Relaxed surfaces of ZnGeSb2 (I-42d)

Miller indices refer to the conventional cell with roughly a = 6.1 Å, c = 12.1 Å. A slab's termination, or an adsorbate's site, needn't be the most stable one. Unless it was free, the lattice is the bulk crystal's, which may come from another functional.

A (110) slab with H added as an adsorbate (Ge4HSb8Zn4), relaxed in RPBE with the first 8 atoms held:
17
Lattice="7.6394 0 0 -2.4887 7.2227 0 0 0 20.9588" pbc="T T F"
Sb 2.628 6.385 5.504
Sb -0.065 2.671 5.756
Ge 7.375 0.075 6.446
Zn 2.303 3.882 6.379
Zn 1.59 7.136 7.931
Sb 3.896 2.61 8.113
Ge -1.167 3.511 8.092
Sb -1.024 6.247 8.191
Sb 0.098 2.622 10.343
Sb 2.653 6.279 10.327
Zn -2.44 7.158 10.333
Ge 2.695 3.527 10.395
Zn 6.037 3.664 12.163
Sb -0.979 6.255 12.429
Ge 1.559 7.167 12.661
Sb 3.666 2.651 12.789
H -1.735 6.928 13.826

A (110) slab with OH added as an adsorbate (Ge4HOSb8Zn4), relaxed in RPBE with the first 8 atoms held:
18
Lattice="7.6394 0 0 -2.4887 7.2227 0 0 0 20.9588" pbc="T T F"
Sb 2.628 6.385 5.504
Sb -0.065 2.671 5.756
Ge 7.375 0.075 6.446
Zn 2.303 3.882 6.379
Zn 1.59 7.136 7.931
Sb 3.896 2.61 8.113
Ge -1.167 3.511 8.092
Sb -1.024 6.247 8.191
Sb 0.095 2.629 10.346
Sb 2.638 6.269 10.319
Zn -2.463 7.163 10.295
Ge 2.699 3.517 10.401
Zn 6.007 3.649 12.169
Sb -0.963 6.244 12.391
Ge 1.6 7.119 12.693
Sb 3.652 2.612 12.789
O -1.913 6.926 14.052
H 0.952 0.565 14.304
